Relaxed structures from a DFT study of the etch step (*O)3SiF + H2O(g) → (*O)2SiF(OH) + *OH (H2O breaking the Si-O back bond) on amorphous SiO2 with 1.4 free OH per nm²

They can include metastable forms, forms that only their symmetry keeps from distorting, and reference structures, such as a clean host or a free molecule. Many lattices were held, and may come from another functional. Learned potentials proposed many of the starting structures, and made any amorphous part.

A slab (1 F, 7 H, 57 O and 29 Si atoms), relaxed in r2SCAN+rVV10 with the first 34 atoms held:
94
Lattice="12.0481 0 0 -0.1842 12.0409 0 0 0 22.5" pbc="T T F"
H 6.495 8.504 6
H 1.397 2.37 6.221
H 5.891 4.253 6.189
H 11.44 11.547 6.236
O 0.269 11.591 6.618
O 0.771 2.226 6.933
O 8.161 3.645 7.092
H 10.633 4.226 7.212
Si 6.606 3.958 7.436
Si 6.571 8.685 7.449
Si 0.771 0.764 7.654
O 7.192 10.182 7.744
H 2.94 4.14 7.884
Si 9.444 3.98 8.027
O 5.941 2.668 8.148
O 7.549 7.546 8.092
O 5.076 8.57 8.086
O 2.237 0.405 8.21
O 6.488 5.182 8.481
O 9.145 0.083 8.704
O 11.695 0.874 8.784
O 9.067 5.368 8.81
O 3.884 10.753 8.875
O 9.703 2.679 8.951
Si 7.654 6.183 8.968
Si 7.948 10.878 9.001
Si 3.326 0.06 9.347
Si 10.2 1.178 9.301
Si 4.285 9.267 9.312
O 8.806 9.659 9.647
O 2.968 8.441 9.835
O 6.863 11.426 10.101
O 5.329 9.28 10.562
O 2.308 11.819 10.685
Si 2.983 4.292 9.355
O 3.07 5.886 9.521
Si 5.343 2.504 9.635
O 4.485 1.141 9.652
O 4.34 3.699 10.008
O 1.749 3.637 10.204
O 6.6 2.634 10.642
O 7.39 6.405 10.552
Si 2.866 7.04 10.603
O 10.457 1.07 10.87
O 1.409 6.8 11.278
Si 9.112 9.527 11.276
O 9.171 3.241 11.546
O 4.1 7.119 11.666
O 10.529 10.166 11.719
Si 7.068 11.62 11.684
Si 7.734 2.517 11.763
Si 1.372 3.317 11.763
O 9.02 7.995 11.784
O 8.113 0.936 11.879
Si 10.459 2.292 11.924
O 11.813 3.154 11.869
Si 7.741 7.009 12.011
Si 5.052 8.419 11.955
O 7.955 10.335 12.086
Si 2.03 0.292 12.163
O 2.098 1.931 12.23
O 6.459 7.874 12.527
O 0.312 11.914 12.496
O 5.787 11.915 12.643
O 1.786 4.624 12.676
Si 1.211 6.161 12.76
O 4.312 9.381 13.014
Si 11.334 10.761 13.006
O 8.073 5.896 13.141
O 7.205 2.988 13.187
O 10.225 1.585 13.336
O 11.74 6.099 13.34
O 2.823 11.634 13.256
O 0.221 9.553 13.554
O 1.935 7.297 13.696
Si 3.608 10.432 14.025
O 10.247 11.319 14.136
Si 9.325 0.518 14.221
Si 6.257 0.076 14.279
O 7.688 11.702 14.323
Si 1.196 8.579 14.415
Si 7.526 2.651 14.748
Si 8.242 5.69 14.763
Si 11.377 6.371 14.915
O 2.466 9.554 14.87
O 4.853 11.164 14.867
O 6.246 1.576 14.976
O 9.783 6.169 15.108
O 8.808 1.745 15.23
O 7.838 4.172 15.278
H 7.234 7.574 15.433
O 0.069 7.785 15.359
O 7.213 6.626 15.586
F 0.019 5.248 15.787

A slab (1 F, 7 H, 57 O and 29 Si atoms), relaxed in r2SCAN+rVV10 with the first 34 atoms held:
94
Lattice="12.0481 0 0 -0.1842 12.0409 0 0 0 25" pbc="T T F"
H 6.495 8.504 6
H 1.397 2.37 6.221
H 5.891 4.253 6.189
H 11.44 11.547 6.235
O 0.269 11.591 6.618
O 0.771 2.226 6.933
O 8.161 3.645 7.092
H 10.633 4.226 7.212
Si 6.606 3.958 7.436
Si 6.571 8.685 7.449
Si 0.771 0.764 7.654
O 7.192 10.182 7.744
H 2.94 4.14 7.884
Si 9.444 3.98 8.027
O 5.941 2.668 8.148
O 7.549 7.546 8.092
O 5.076 8.57 8.086
O 2.237 0.405 8.21
O 6.488 5.182 8.481
O 9.145 0.083 8.704
O 11.695 0.874 8.784
O 9.067 5.368 8.81
O 3.884 10.753 8.875
O 9.703 2.679 8.951
Si 7.654 6.183 8.968
Si 7.948 10.878 9.001
Si 3.326 0.06 9.347
Si 10.2 1.178 9.301
Si 4.285 9.267 9.312
O 8.806 9.659 9.647
O 2.968 8.441 9.835
O 6.863 11.426 10.101
O 5.329 9.28 10.562
O 2.308 11.819 10.685
Si 2.982 4.291 9.355
O 3.069 5.885 9.521
Si 5.343 2.504 9.635
O 4.485 1.141 9.652
O 4.339 3.698 10.008
O 1.748 3.636 10.203
O 6.599 2.635 10.642
O 7.391 6.405 10.553
Si 2.866 7.04 10.603
O 10.457 1.071 10.87
O 1.408 6.8 11.276
Si 9.11 9.527 11.276
O 9.171 3.242 11.546
O 4.1 7.119 11.666
O 10.527 10.167 11.718
Si 7.067 11.621 11.684
Si 7.733 2.517 11.763
Si 1.371 3.317 11.762
O 9.018 7.996 11.787
O 8.112 0.936 11.878
Si 10.458 2.293 11.924
O 11.811 3.155 11.87
Si 7.74 7.008 12.013
Si 5.05 8.419 11.955
O 7.953 10.335 12.086
Si 2.029 0.292 12.163
O 2.098 1.932 12.23
O 6.457 7.874 12.527
O 0.31 11.915 12.495
O 5.785 11.916 12.642
O 1.785 4.625 12.674
Si 1.209 6.161 12.757
O 4.309 9.382 13.012
Si 11.333 10.762 13.005
O 8.071 5.897 13.145
O 7.206 2.988 13.188
O 10.222 1.587 13.336
O 11.738 6.099 13.338
O 2.822 11.635 13.257
O 0.219 9.553 13.552
O 1.934 7.298 13.693
Si 3.606 10.432 14.024
O 10.246 11.319 14.136
Si 9.324 0.519 14.221
Si 6.255 0.076 14.278
O 7.687 11.702 14.322
Si 1.194 8.579 14.413
Si 7.526 2.65 14.748
Si 8.242 5.689 14.767
Si 11.377 6.37 14.914
O 2.464 9.554 14.868
O 4.851 11.164 14.865
O 6.245 1.576 14.976
O 9.784 6.167 15.11
O 8.808 1.743 15.233
O 7.838 4.171 15.28
H 7.239 7.572 15.447
O 0.068 7.785 15.356
O 7.216 6.624 15.594
F 0.022 5.248 15.785

A slab (1 F, 9 H, 58 O and 29 Si atoms), relaxed in r2SCAN+rVV10 with the first 34 atoms held:
97
Lattice="12.0481 0 0 -0.1842 12.0409 0 0 0 25" pbc="T T F"
H 6.495 8.504 6
H 1.397 2.37 6.221
H 5.891 4.253 6.189
H 11.44 11.547 6.235
O 0.269 11.591 6.618
O 0.771 2.226 6.933
O 8.161 3.645 7.092
H 10.633 4.226 7.212
Si 6.606 3.958 7.436
Si 6.571 8.685 7.449
Si 0.771 0.764 7.654
O 7.192 10.182 7.744
H 2.94 4.14 7.884
Si 9.444 3.98 8.027
O 5.941 2.668 8.148
O 7.549 7.546 8.092
O 5.076 8.57 8.086
O 2.237 0.405 8.21
O 6.488 5.182 8.481
O 9.145 0.083 8.704
O 11.695 0.874 8.784
O 9.067 5.368 8.81
O 3.884 10.753 8.875
O 9.703 2.679 8.951
Si 7.654 6.183 8.968
Si 7.948 10.878 9.001
Si 3.326 0.06 9.347
Si 10.2 1.178 9.301
Si 4.285 9.267 9.312
O 8.806 9.659 9.647
O 2.968 8.441 9.835
O 6.863 11.426 10.101
O 5.329 9.28 10.562
O 2.308 11.819 10.685
Si 2.978 4.303 9.362
O 3.054 5.896 9.527
Si 5.338 2.506 9.631
O 4.481 1.144 9.651
O 4.341 3.705 10.005
O 1.751 3.671 10.234
O 7.361 6.417 10.54
O 6.604 2.614 10.63
Si 2.846 7.046 10.617
O 10.465 1.08 10.869
O 1.398 6.811 11.31
Si 9.116 9.505 11.281
O 9.162 3.234 11.564
O 4.101 7.118 11.66
O 10.536 10.132 11.747
Si 7.079 11.605 11.681
Si 7.732 2.492 11.754
Si 1.359 3.361 11.793
O 8.997 7.971 11.796
O 8.131 0.916 11.876
Si 10.464 2.298 11.929
O 11.799 3.181 11.876
Si 5.042 8.421 11.949
Si 7.708 6.991 12.007
O 7.959 10.319 12.086
Si 2.039 0.316 12.161
O 2.081 1.958 12.236
O 6.44 7.867 12.546
O 0.327 11.908 12.497
O 5.804 11.9 12.644
O 1.739 4.665 12.726
Si 1.223 6.234 12.833
O 4.314 9.406 12.99
Si 11.365 10.744 13.016
O 7.961 5.815 13.094
O 7.169 2.935 13.172
O 2.864 11.684 13.246
O 10.252 1.567 13.335
O 11.797 6.275 13.502
O 0.265 9.561 13.586
O 2.057 7.374 13.669
Si 3.642 10.471 14.006
Si 9.339 0.519 14.214
O 10.264 11.306 14.153
Si 6.278 0.045 14.276
O 7.712 11.688 14.33
Si 1.308 8.619 14.447
Si 7.459 2.61 14.737
Si 8.307 5.512 14.671
O 9.873 5.584 14.931
O 2.539 9.629 14.89
O 4.892 11.14 14.872
O 6.215 1.531 14.987
Si 11.279 6.557 15.058
O 8.787 1.762 15.196
O 7.61 4.145 15.279
H 6.844 7.153 15.292
O 10.053 7.921 15.299
O 7.715 6.813 15.523
H 9.085 7.73 15.482
O 0.333 7.869 15.49
H 10.4 8.762 15.625
F 11.918 5.607 16.169

A slab (1 F, 9 H, 58 O and 29 Si atoms), relaxed in r2SCAN+rVV10 with the first 34 atoms held:
97
Lattice="12.0481 0 0 -0.1842 12.0409 0 0 0 25" pbc="T T F"
H 6.495 8.504 6
H 1.397 2.37 6.221
H 5.891 4.253 6.189
H 11.44 11.547 6.235
O 0.269 11.591 6.618
O 0.771 2.226 6.933
O 8.161 3.645 7.092
H 10.633 4.226 7.212
Si 6.606 3.958 7.436
Si 6.571 8.685 7.449
Si 0.771 0.764 7.654
O 7.192 10.182 7.744
H 2.94 4.14 7.884
Si 9.444 3.98 8.027
O 5.941 2.668 8.148
O 7.549 7.546 8.092
O 5.076 8.57 8.086
O 2.237 0.405 8.21
O 6.488 5.182 8.481
O 9.145 0.083 8.704
O 11.695 0.874 8.784
O 9.067 5.368 8.81
O 3.884 10.753 8.875
O 9.703 2.679 8.951
Si 7.654 6.183 8.968
Si 7.948 10.878 9.001
Si 3.326 0.06 9.347
Si 10.2 1.178 9.301
Si 4.285 9.267 9.312
O 8.806 9.659 9.647
O 2.968 8.441 9.835
O 6.863 11.426 10.101
O 5.329 9.28 10.562
O 2.308 11.819 10.685
Si 2.941 4.296 9.367
O 4.473 1.152 9.647
Si 5.322 2.517 9.627
O 2.95 5.885 9.59
O 4.319 3.718 9.995
O 1.717 3.622 10.215
O 7.332 6.422 10.535
O 6.575 2.632 10.638
Si 2.83 7.069 10.655
O 10.484 1.104 10.875
Si 9.118 9.484 11.293
O 1.411 6.952 11.426
O 9.134 3.248 11.538
Si 7.718 2.485 11.741
O 4.094 7.119 11.683
Si 7.09 11.598 11.674
O 8.132 0.916 11.84
Si 1.331 3.362 11.786
O 8.969 7.943 11.801
O 10.536 10.073 11.819
Si 10.437 2.325 11.934
O 11.766 3.228 11.908
Si 5.03 8.434 11.94
Si 7.651 7.001 12.006
O 7.966 10.314 12.084
Si 2.031 0.3 12.167
O 2.003 1.942 12.238
O 6.426 7.918 12.544
O 0.371 11.778 12.559
O 5.804 11.883 12.622
O 1.772 4.688 12.67
Si 1.151 6.219 12.855
O 4.271 9.433 12.921
O 7.768 5.808 13.1
Si 11.339 10.688 13.116
O 7.172 2.901 13.176
O 2.936 11.768 13.228
O 11.636 6 13.25
O 10.204 1.623 13.352
O 0.121 9.475 13.81
O 1.712 7.277 13.969
Si 3.669 10.512 13.952
Si 9.321 0.555 14.237
O 10.248 11.363 14.179
Si 6.275 0.003 14.251
O 7.709 11.704 14.306
O 9.659 4.73 14.484
Si 8.142 5.282 14.593
Si 11.09 5.431 14.665
Si 1.292 8.718 14.683
Si 7.343 2.551 14.752
O 2.581 9.7 14.816
O 4.93 11.077 14.854
O 6.126 1.47 14.968
O 8.712 1.777 15.224
F 0.084 4.368 15.185
O 7.274 4.084 15.311
O 8.178 6.552 15.621
O 10.961 6.594 15.796
H 7.367 6.986 15.896
H 10.047 6.848 16.006
O 0.825 8.465 16.197
H 0.133 7.789 16.294

A slab (1 F, 9 H, 58 O and 29 Si atoms), relaxed in r2SCAN+rVV10 with the first 34 atoms held:
97
Lattice="12.0481 0 0 -0.1842 12.0409 0 0 0 25" pbc="T T F"
H 6.495 8.504 6
H 1.397 2.37 6.221
H 5.891 4.253 6.189
H 11.44 11.547 6.235
O 0.269 11.591 6.618
O 0.771 2.226 6.933
O 8.161 3.645 7.092
H 10.633 4.226 7.212
Si 6.606 3.958 7.436
Si 6.571 8.685 7.449
Si 0.771 0.764 7.654
O 7.192 10.182 7.744
H 2.94 4.14 7.884
Si 9.444 3.98 8.027
O 5.941 2.668 8.148
O 7.549 7.546 8.092
O 5.076 8.57 8.086
O 2.237 0.405 8.21
O 6.488 5.182 8.481
O 9.145 0.083 8.704
O 11.695 0.874 8.784
O 9.067 5.368 8.81
O 3.884 10.753 8.875
O 9.703 2.679 8.951
Si 7.654 6.183 8.968
Si 7.948 10.878 9.001
Si 3.326 0.06 9.347
Si 10.2 1.178 9.301
Si 4.285 9.267 9.312
O 8.806 9.659 9.647
O 2.968 8.441 9.835
O 6.863 11.426 10.101
O 5.329 9.28 10.562
O 2.308 11.819 10.685
Si 3.07 4.282 9.359
O 3.146 5.877 9.514
O 4.479 1.134 9.642
Si 5.381 2.455 9.633
O 4.435 3.692 10.032
O 1.843 3.615 10.197
O 7.362 6.396 10.547
O 6.697 2.361 10.577
Si 2.873 7.027 10.587
O 10.382 1.059 10.877
O 1.4 6.759 11.213
Si 9.111 9.479 11.256
O 9.144 3.203 11.587
O 10.548 10.105 11.616
O 11.815 3.181 11.716
Si 1.383 3.315 11.733
O 4.086 7.111 11.669
O 9.007 7.953 11.75
Si 7.045 11.564 11.705
Si 7.721 2.481 11.794
Si 10.491 2.303 11.918
Si 7.71 7 12.015
Si 5.027 8.417 11.957
O 7.963 10.304 12.08
Si 1.987 0.281 12.151
O 8.151 0.871 12.188
O 2.057 1.919 12.24
O 0.263 11.897 12.424
O 6.44 7.891 12.516
O 5.733 11.868 12.602
O 1.753 4.62 12.661
Si 1.153 6.151 12.702
Si 11.26 10.765 12.922
O 4.244 9.369 12.994
O 6.982 3.069 13.063
O 8.015 5.875 13.129
O 10.358 1.629 13.345
O 11.671 6.077 13.252
O 2.745 11.608 13.258
O 1.838 7.314 13.632
O 0.108 9.589 13.589
Si 9.158 0.575 13.929
O 10.051 11.327 13.902
Si 3.518 10.395 14.016
Si 6.156 0.035 14.264
Si 1.088 8.567 14.387
O 7.566 11.632 14.381
Si 7.309 2.7 14.624
H 8.16 9.825 14.594
Si 8.153 5.685 14.761
Si 11.314 6.298 14.841
O 8.503 8.948 14.843
O 6.081 1.578 14.86
O 8.628 1.81 14.913
O 2.373 9.52 14.85
O 4.756 11.133 14.851
O 9.745 6.021 15.082
O 7.62 4.183 15.225
O -0.042 7.739 15.3
H 9.318 9.136 15.321
H 7.52 7.631 15.478
O 7.233 6.7 15.592
F 0.044 5.195 15.663

A slab (1 F, 9 H, 58 O and 29 Si atoms), relaxed in r2SCAN+rVV10 with the first 34 atoms held:
97
Lattice="12.0481 0 0 -0.1842 12.0409 0 0 0 25" pbc="T T F"
H 6.495 8.504 6
H 1.397 2.37 6.221
H 5.891 4.253 6.189
H 11.44 11.547 6.235
O 0.269 11.591 6.618
O 0.771 2.226 6.933
O 8.161 3.645 7.092
H 10.633 4.226 7.212
Si 6.606 3.958 7.436
Si 6.571 8.685 7.449
Si 0.771 0.764 7.654
O 7.192 10.182 7.744
H 2.94 4.14 7.884
Si 9.444 3.98 8.027
O 5.941 2.668 8.148
O 7.549 7.546 8.092
O 5.076 8.57 8.086
O 2.237 0.405 8.21
O 6.488 5.182 8.481
O 9.145 0.083 8.704
O 11.695 0.874 8.784
O 9.067 5.368 8.81
O 3.884 10.753 8.875
O 9.703 2.679 8.951
Si 7.654 6.183 8.968
Si 7.948 10.878 9.001
Si 3.326 0.06 9.347
Si 10.2 1.178 9.301
Si 4.285 9.267 9.312
O 8.806 9.659 9.647
O 2.968 8.441 9.835
O 6.863 11.426 10.101
O 5.329 9.28 10.562
O 2.308 11.819 10.685
Si 3.066 4.283 9.359
O 3.138 5.877 9.516
O 4.477 1.135 9.642
Si 5.378 2.458 9.632
O 4.432 3.694 10.031
O 1.84 3.616 10.2
O 6.692 2.37 10.577
O 7.356 6.382 10.552
Si 2.868 7.029 10.589
O 10.384 1.059 10.877
O 1.395 6.762 11.218
Si 9.12 9.472 11.253
O 9.144 3.204 11.585
O 10.56 10.089 11.617
O 11.812 3.183 11.719
Si 1.379 3.316 11.736
O 4.083 7.11 11.67
O 9.01 7.937 11.714
Si 7.053 11.557 11.704
Si 7.723 2.475 11.788
Si 10.49 2.302 11.919
Si 7.711 7.007 12.011
Si 5.025 8.417 11.953
O 7.974 10.299 12.075
Si 1.986 0.279 12.152
O 8.15 0.871 12.177
O 2.055 1.919 12.242
O 0.264 11.892 12.425
O 6.435 7.884 12.515
O 5.74 11.854 12.603
O 1.746 4.623 12.665
Si 1.151 6.157 12.709
Si 11.267 10.75 12.925
O 4.245 9.367 12.993
O 6.991 3.064 13.065
O 8.001 5.886 13.146
O 10.353 1.636 13.348
O 11.67 6.093 13.268
O 2.75 11.61 13.26
O 1.853 7.312 13.636
O 0.138 9.585 13.578
Si 9.168 0.568 13.939
O 10.059 11.329 13.888
Si 3.524 10.396 14.016
Si 6.171 0.019 14.262
Si 1.101 8.568 14.393
O 7.58 11.638 14.378
H 8.558 9.713 14.492
Si 7.314 2.677 14.619
O 8.835 8.797 14.631
Si 8.189 5.655 14.753
O 6.084 1.566 14.861
O 8.638 1.809 14.927
Si 11.319 6.324 14.858
O 2.391 9.517 14.86
O 4.766 11.126 14.853
O 9.751 5.995 15.098
O 7.603 4.171 15.229
H 8.171 8.424 15.225
O -0.005 7.738 15.322
O 7.318 6.709 15.636
F 0.037 5.208 15.68
H 6.487 6.391 15.996

A slab (1 F, 9 H, 58 O and 29 Si atoms), relaxed in r2SCAN+rVV10 with the first 34 atoms held:
97
Lattice="12.0481 0 0 -0.1842 12.0409 0 0 0 25" pbc="T T F"
H 6.495 8.504 6
H 1.397 2.37 6.221
H 5.891 4.253 6.189
H 11.44 11.547 6.235
O 0.269 11.591 6.618
O 0.771 2.226 6.933
O 8.161 3.645 7.092
H 10.633 4.226 7.212
Si 6.606 3.958 7.436
Si 6.571 8.685 7.449
Si 0.771 0.764 7.654
O 7.192 10.182 7.744
H 2.94 4.14 7.884
Si 9.444 3.98 8.027
O 5.941 2.668 8.148
O 7.549 7.546 8.092
O 5.076 8.57 8.086
O 2.237 0.405 8.21
O 6.488 5.182 8.481
O 9.145 0.083 8.704
O 11.695 0.874 8.784
O 9.067 5.368 8.81
O 3.884 10.753 8.875
O 9.703 2.679 8.951
Si 7.654 6.183 8.968
Si 7.948 10.878 9.001
Si 3.326 0.06 9.347
Si 10.2 1.178 9.301
Si 4.285 9.267 9.312
O 8.806 9.659 9.647
O 2.968 8.441 9.835
O 6.863 11.426 10.101
O 5.329 9.28 10.562
O 2.308 11.819 10.685
Si 2.979 4.293 9.355
O 3.059 5.886 9.524
Si 5.342 2.506 9.634
O 4.484 1.143 9.653
O 4.339 3.702 10.007
O 1.748 3.636 10.205
O 6.6 2.638 10.64
O 7.388 6.405 10.553
Si 2.859 7.042 10.607
O 10.468 1.08 10.87
O 1.408 6.804 11.295
Si 9.109 9.52 11.279
O 9.174 3.245 11.548
O 4.097 7.119 11.665
O 10.526 10.16 11.728
Si 7.074 11.619 11.682
Si 7.739 2.512 11.754
Si 1.378 3.325 11.768
O 9.011 7.989 11.792
O 8.123 0.933 11.86
Si 10.466 2.3 11.924
O 11.818 3.166 11.883
Si 7.727 7.008 12.017
Si 5.046 8.422 11.952
O 7.953 10.332 12.086
Si 2.032 0.297 12.162
O 2.101 1.935 12.232
O 6.445 7.871 12.527
O 0.314 11.915 12.494
O 5.795 11.919 12.643
O 1.811 4.628 12.677
Si 1.234 6.166 12.784
O 4.306 9.389 13.005
Si 11.341 10.759 13.007
O 8.019 5.879 13.147
O 7.207 2.965 13.184
O 10.226 1.588 13.335
O 2.83 11.646 13.257
O 11.792 6.107 13.412
O 0.242 9.556 13.547
O 1.986 7.314 13.694
Si 3.617 10.444 14.02
O 10.263 11.322 14.146
Si 9.338 0.521 14.224
Si 6.267 0.071 14.277
O 7.701 11.709 14.317
Si 1.227 8.588 14.405
Si 7.522 2.638 14.746
Si 8.28 5.667 14.753
O 2.484 9.57 14.876
O 4.863 11.164 14.866
O 6.248 1.566 14.986
O 9.832 6.042 15.045
Si 11.418 6.369 15.002
O 8.815 1.749 15.234
O 7.784 4.17 15.276
O 0.123 7.809 15.373
O 7.48 6.768 15.643
H 6.524 6.707 15.699
F 0.105 5.258 15.847
H 9.549 7.272 17.277
O 10.494 7.157 17.433
H 10.854 8.049 17.461

A slab (1 F, 9 H, 58 O and 29 Si atoms), relaxed in r2SCAN+rVV10 with the first 34 atoms held:
97
Lattice="12.0481 0 0 -0.1842 12.0409 0 0 0 25" pbc="T T F"
H 6.495 8.504 6
H 1.397 2.37 6.221
H 5.891 4.253 6.189
H 11.44 11.547 6.235
O 0.269 11.591 6.618
O 0.771 2.226 6.933
O 8.161 3.645 7.092
H 10.633 4.226 7.212
Si 6.606 3.958 7.436
Si 6.571 8.685 7.449
Si 0.771 0.764 7.654
O 7.192 10.182 7.744
H 2.94 4.14 7.884
Si 9.444 3.98 8.027
O 5.941 2.668 8.148
O 7.549 7.546 8.092
O 5.076 8.57 8.086
O 2.237 0.405 8.21
O 6.488 5.182 8.481
O 9.145 0.083 8.704
O 11.695 0.874 8.784
O 9.067 5.368 8.81
O 3.884 10.753 8.875
O 9.703 2.679 8.951
Si 7.654 6.183 8.968
Si 7.948 10.878 9.001
Si 3.326 0.06 9.347
Si 10.2 1.178 9.301
Si 4.285 9.267 9.312
O 8.806 9.659 9.647
O 2.968 8.441 9.835
O 6.863 11.426 10.101
O 5.329 9.28 10.562
O 2.308 11.819 10.685
Si 2.953 4.301 9.367
O 4.471 1.152 9.648
Si 5.326 2.514 9.627
O 2.972 5.89 9.58
O 4.326 3.716 9.997
O 1.729 3.643 10.227
O 7.34 6.415 10.537
O 6.583 2.618 10.629
Si 2.839 7.066 10.651
O 10.474 1.099 10.875
Si 9.114 9.478 11.292
O 1.417 6.932 11.415
O 9.129 3.247 11.544
Si 7.712 2.486 11.747
O 4.096 7.118 11.686
Si 7.09 11.597 11.676
Si 1.324 3.363 11.787
O 8.974 7.94 11.795
O 10.537 10.074 11.81
O 8.132 0.915 11.855
Si 10.433 2.325 11.929
O 11.763 3.22 11.88
Si 5.041 8.429 11.94
Si 7.661 6.987 12.016
O 7.969 10.316 12.084
Si 2.029 0.307 12.163
O 2.011 1.948 12.24
O 6.435 7.916 12.534
O 0.358 11.803 12.539
O 5.803 11.879 12.624
O 1.727 4.68 12.705
Si 1.119 6.215 12.844
O 4.27 9.43 12.917
O 7.806 5.807 13.111
Si 11.325 10.718 13.093
O 7.144 2.901 13.168
O 11.594 6.068 13.21
O 2.913 11.752 13.234
O 10.22 1.625 13.35
O 0.14 9.525 13.801
O 1.716 7.288 13.943
Si 3.685 10.513 13.948
Si 9.315 0.566 14.226
O 10.244 11.37 14.172
Si 6.28 0.011 14.255
O 7.712 11.705 14.308
Si 1.308 8.737 14.608
Si 7.34 2.57 14.746
O 9.641 4.992 14.689
Si 8.053 5.385 14.685
Si 10.889 5.997 14.672
O 2.603 9.683 14.828
O 4.928 11.088 14.855
O 6.131 1.475 14.971
O 8.712 1.791 15.204
O 10.329 7.43 15.185
O 7.271 4.084 15.315
H 10.989 8.012 15.604
F -0.046 5.468 15.675
O 7.666 6.6 15.67
H 8.323 7.309 15.691
O 0.639 8.449 16.075
H 1.032 7.754 16.612

A slab (1 F, 9 H, 58 O and 29 Si atoms), relaxed in r2SCAN+rVV10 with the first 34 atoms held:
97
Lattice="12.0481 0 0 -0.1842 12.0409 0 0 0 25" pbc="T T F"
H 6.495 8.504 6
H 1.397 2.37 6.221
H 5.891 4.253 6.189
H 11.44 11.547 6.235
O 0.269 11.591 6.618
O 0.771 2.226 6.933
O 8.161 3.645 7.092
H 10.633 4.226 7.212
Si 6.606 3.958 7.436
Si 6.571 8.685 7.449
Si 0.771 0.764 7.654
O 7.192 10.182 7.744
H 2.94 4.14 7.884
Si 9.444 3.98 8.027
O 5.941 2.668 8.148
O 7.549 7.546 8.092
O 5.076 8.57 8.086
O 2.237 0.405 8.21
O 6.488 5.182 8.481
O 9.145 0.083 8.704
O 11.695 0.874 8.784
O 9.067 5.368 8.81
O 3.884 10.753 8.875
O 9.703 2.679 8.951
Si 7.654 6.183 8.968
Si 7.948 10.878 9.001
Si 3.326 0.06 9.347
Si 10.2 1.178 9.301
Si 4.285 9.267 9.312
O 8.806 9.659 9.647
O 2.968 8.441 9.835
O 6.863 11.426 10.101
O 5.329 9.28 10.562
O 2.308 11.819 10.685
Si 2.939 4.298 9.368
O 4.473 1.152 9.647
Si 5.321 2.518 9.627
O 2.952 5.887 9.59
O 4.317 3.717 9.995
O 1.715 3.628 10.218
O 7.332 6.423 10.534
O 6.573 2.637 10.639
Si 2.832 7.07 10.656
O 10.484 1.107 10.875
Si 9.117 9.487 11.294
O 1.414 6.954 11.429
O 9.132 3.252 11.538
Si 7.717 2.488 11.741
O 4.096 7.119 11.684
Si 7.09 11.601 11.674
O 8.132 0.919 11.832
Si 1.328 3.365 11.788
O 8.968 7.945 11.802
O 10.535 10.076 11.821
Si 10.434 2.328 11.933
O 11.763 3.229 11.909
Si 5.031 8.435 11.94
Si 7.651 7.002 12.006
O 7.965 10.317 12.084
Si 2.03 0.303 12.167
O 2.002 1.944 12.236
O 6.426 7.918 12.546
O 0.37 11.78 12.56
O 5.804 11.889 12.62
O 1.764 4.69 12.676
Si 1.143 6.223 12.856
O 4.271 9.439 12.916
O 7.77 5.806 13.097
Si 11.337 10.691 13.118
O 7.174 2.9 13.177
O 11.622 6.011 13.233
O 2.935 11.772 13.228
O 10.199 1.626 13.351
O 0.119 9.48 13.816
Si 3.67 10.515 13.95
O 1.697 7.278 13.976
Si 6.274 0.007 14.25
Si 9.321 0.559 14.24
O 10.248 11.367 14.183
O 7.709 11.711 14.301
O 9.657 4.758 14.512
Si 8.132 5.291 14.598
Si 11.071 5.501 14.669
Si 1.29 8.724 14.688
Si 7.343 2.552 14.755
O 2.585 9.7 14.812
O 4.931 11.079 14.851
O 6.125 1.473 14.969
O 8.713 1.78 15.23
O 7.27 4.086 15.311
F 0.084 4.491 15.25
O 8.133 6.57 15.616
O 10.904 6.718 15.735
H 9.984 6.95 15.945
H 7.309 6.997 15.861
O 0.838 8.488 16.21
H 0.109 7.853 16.31

A slab (1 F, 9 H, 58 O and 29 Si atoms), relaxed in r2SCAN+rVV10 with the first 34 atoms held:
97
Lattice="12.0481 0 0 -0.1842 12.0409 0 0 0 25" pbc="T T F"
H 6.495 8.504 6
H 1.397 2.37 6.221
H 5.891 4.253 6.189
H 11.44 11.547 6.235
O 0.269 11.591 6.618
O 0.771 2.226 6.933
O 8.161 3.645 7.092
H 10.633 4.226 7.212
Si 6.606 3.958 7.436
Si 6.571 8.685 7.449
Si 0.771 0.764 7.654
O 7.192 10.182 7.744
H 2.94 4.14 7.884
Si 9.444 3.98 8.027
O 5.941 2.668 8.148
O 7.549 7.546 8.092
O 5.076 8.57 8.086
O 2.237 0.405 8.21
O 6.488 5.182 8.481
O 9.145 0.083 8.704
O 11.695 0.874 8.784
O 9.067 5.368 8.81
O 3.884 10.753 8.875
O 9.703 2.679 8.951
Si 7.654 6.183 8.968
Si 7.948 10.878 9.001
Si 3.326 0.06 9.347
Si 10.2 1.178 9.301
Si 4.285 9.267 9.312
O 8.806 9.659 9.647
O 2.968 8.441 9.835
O 6.863 11.426 10.101
O 5.329 9.28 10.562
O 2.308 11.819 10.685
Si 2.942 4.299 9.368
O 4.472 1.152 9.647
Si 5.321 2.518 9.627
O 2.956 5.888 9.585
O 4.319 3.718 9.995
O 1.719 3.631 10.222
O 7.339 6.418 10.537
O 6.571 2.634 10.643
Si 2.834 7.068 10.654
O 10.474 1.099 10.876
Si 9.121 9.488 11.292
O 1.417 6.947 11.425
O 9.13 3.248 11.54
Si 7.713 2.489 11.746
O 4.098 7.115 11.682
Si 7.087 11.597 11.675
O 8.123 0.919 11.849
Si 1.327 3.361 11.789
O 8.975 7.947 11.798
O 10.539 10.081 11.813
Si 10.431 2.321 11.933
O 11.763 3.216 11.9
Si 5.033 8.431 11.939
Si 7.658 7.005 12.005
O 7.97 10.318 12.083
Si 2.03 0.302 12.167
O 2.01 1.944 12.239
O 6.43 7.918 12.536
O 0.364 11.793 12.554
O 5.8 11.875 12.621
O 1.745 4.685 12.688
Si 1.125 6.219 12.85
O 4.269 9.431 12.916
O 7.802 5.819 13.104
Si 11.337 10.697 13.11
O 7.174 2.913 13.182
O 11.593 6.018 13.188
O 2.925 11.757 13.232
O 10.196 1.623 13.353
O 0.127 9.491 13.803
O 1.669 7.273 13.976
Si 3.667 10.502 13.953
Si 9.317 0.551 14.236
O 10.246 11.364 14.179
O 7.706 11.7 14.306
Si 6.087 12.033 14.25
O 9.646 4.804 14.565
Si 8.097 5.292 14.613
Si 10.997 5.67 14.652
Si 1.28 8.724 14.685
Si 7.34 2.541 14.755
O 2.588 9.68 14.819
O 4.923 11.073 14.854
O 6.122 1.462 14.963
O 8.71 1.77 15.229
O 7.264 4.068 15.33
F 0.049 4.836 15.417
O 10.695 7.019 15.511
O 7.931 6.587 15.602
H 9.761 7.176 15.729
O 0.808 8.497 16.204
H -0.015 7.99 16.278
H 7.444 6.447 16.419
